Relaxed structures from a DFT study of gaseous WH6; name: tungsten hexahydride

They can include metastable forms and fragments. An ion may have rearranged or come apart. Learned potentials proposed many of the starting structures.

The neutral form of WH6 (6 H and 1 W atoms, singlet), relaxed in ωB97X-D3(BJ):
7
pbc="F F F"
W -0.275 0.224 -0.141
H 0.347 0.789 -1.629
H -1.632 -0.801 -0.306
H -0.478 1.452 1.03
H 1.241 -0.369 -0.45
H 0.745 0.03 1.15
H 0.051 -1.326 0.346

The cation of WH6 (6 H and 1 W atoms, charge +1, doublet), relaxed in ωB97X-D3(BJ):
7
pbc="F F F"
W -0.429 0.318 -0.139
H 0.636 0.495 -1.542
H -1.743 -0.731 -0.192
H -0.481 1.512 1.046
H 1.095 -0.101 -0.935
H 0.132 -0.725 1.182
H 0.791 -0.768 0.58

The anion of WH6 (6 H and 1 W atoms, charge -1, doublet), relaxed in ωB97X-D3(BJ):
7
pbc="F F F"
W -0.019 -0.007 0.025
H -0.01 0.236 -1.695
H -1.68 -0.224 -0.584
H -0.756 1.263 0.939
H 1.559 0.366 -0.599
H 1.138 0.012 1.379
H -0.232 -1.645 0.535
